Relaxed crystal structures

MnFeTe2 (Pna21), relaxed in r2SCAN+rVV10:
{"group": "Pna2_1", "cell": {"a": 7.628, "b": 8.56, "c": 7.19}, "sites": [["Fe", "4a", 0.082, 0.1238, 0], ["Mn", "4a", 0.0843, 0.6246, 0.0033], ["Te", "4a", 0.0842, 0.1214, 0.3674], ["Te", "4a", 0.0919, 0.6299, 0.3803]]}

Fe2TeO6 (P21), relaxed in r2SCAN+rVV10:
{"group": "P2_1", "cell": {"a": 5.524, "b": 4.612, "c": 7.6, "beta": 93.82}, "sites": [["Te", "2a", 0.09, 0, 0.8257], ["Fe", "2a", 0.4219, -0.0056, 0.1765], ["Fe", "2a", 0.7311, 0.0107, 0.5052], ["O", "2a", 0.8866, 0.2925, 0.9413], ["O", "2a", 0.2019, 0.3083, 0.2595], ["O", "2a", 0.5506, 0.3089, 0.6016], ["O", "2a", 0.2845, 0.7042, 0.7351], ["O", "2a", 0.6284, 0.6847, 0.0668], ["O", "2a", 0.9476, 0.7014, 0.391]]}

Fe2TeO5 (P21), relaxed in r2SCAN+rVV10:
{"group": "P2_1", "cell": {"a": 5.588, "b": 4.613, "c": 7.527, "beta": 89.93}, "sites": [["Te", "2a", 0.0641, 0, 0.8269], ["Fe", "2a", 0.4589, 0.0112, 0.1715], ["Fe", "2a", 0.7219, -0.0059, 0.5105], ["O", "2a", 0.2255, 0.2801, 0.2708], ["O", "2a", 0.5428, 0.3034, 0.6035], ["O", "2a", 0.2482, 0.6823, 0.7466], ["O", "2a", 0.6129, 0.6639, 0.0659], ["O", "2a", 0.9567, 0.6919, 0.3909]]}

Fe2TeO6 (Cm), relaxed in r2SCAN+rVV10:
{"group": "Cm", "cell": {"a": 8.894, "b": 6.483, "c": 7.224, "beta": 111.67}, "sites": [["Te", "2a", 0.996, 0, 0.988], ["Te", "2a", 0.6582, 0, 0.1649], ["Fe", "2a", 0.3511, 0, 0.3693], ["Fe", "2a", 0.6602, 0, 0.6532], ["Fe", "2a", 0.0142, 0, 0.5098], ["Fe", "2a", 0.3355, 0, 0.8239], ["O", "2a", 0.8907, 0, 0.1882], ["O", "2a", 0.239, 0, 0.5422], ["O", "2a", 0.5772, 0, 0.8831], ["O", "2a", 0.1086, 0, 0.8127], ["O", "2a", 0.439, 0, 0.1391], ["O", "2a", 0.7638, 0, 0.4434], ["O", "4b", 0.1589, 0.1926, 0.1657], ["O", "4b", 0.5067, 0.205, 0.5087], ["O", "4b", 0.8427, 0.1943, 0.8326]]}

Fe2TeO6 (P21), relaxed in r2SCAN+rVV10:
{"group": "P2_1", "cell": {"a": 5.576, "b": 4.543, "c": 7.707, "beta": 102.59}, "sites": [["Te", "2a", 0.0503, 0, 0.3274], ["Fe", "2a", 0.5232, 0.496, 0.3251], ["Fe", "2a", 0.2691, 0.0176, -0.0017], ["O", "2a", 0.5094, 0.2895, 0.11], ["O", "2a", -0.0105, 0.7269, 0.8817], ["O", "2a", 0.7868, 0.7472, 0.2328], ["O", "2a", 0.2725, 0.7723, 0.2219], ["O", "2a", 0.8528, 0.2552, 0.45], ["O", "2a", 0.3402, 0.2144, 0.446]]}

Fe2TeO6 (P21), relaxed in r2SCAN+U+rVV10:
{"group": "P2_1", "cell": {"a": 5.584, "b": 4.55, "c": 7.746, "beta": 102.68}, "sites": [["Te", "2a", 0.0499, 0, 0.3278], ["Fe", "2a", 0.524, 0.4966, 0.3254], ["Fe", "2a", 0.2665, 0.0172, -0.0022], ["O", "2a", 0.5099, 0.2927, 0.1104], ["O", "2a", -0.0106, 0.7267, 0.8803], ["O", "2a", 0.786, 0.7489, 0.2336], ["O", "2a", 0.2696, 0.7729, 0.2224], ["O", "2a", 0.8531, 0.2556, 0.4501], ["O", "2a", 0.3385, 0.2142, 0.4458]]}

Fe2TeO6 (P42/mnm), relaxed in r2SCAN+U+rVV10:
{"group": "P4_2/mnm", "cell": {"a": 4.603, "c": 9.115}, "sites": [["Te", "2a", 0, 0, 0], ["Fe", "4e", 0, 0, 0.3347], ["O", "4f", 0.2963, 0.2963, 0], ["O", "8j", 0.3073, 0.3073, 0.3394]]}
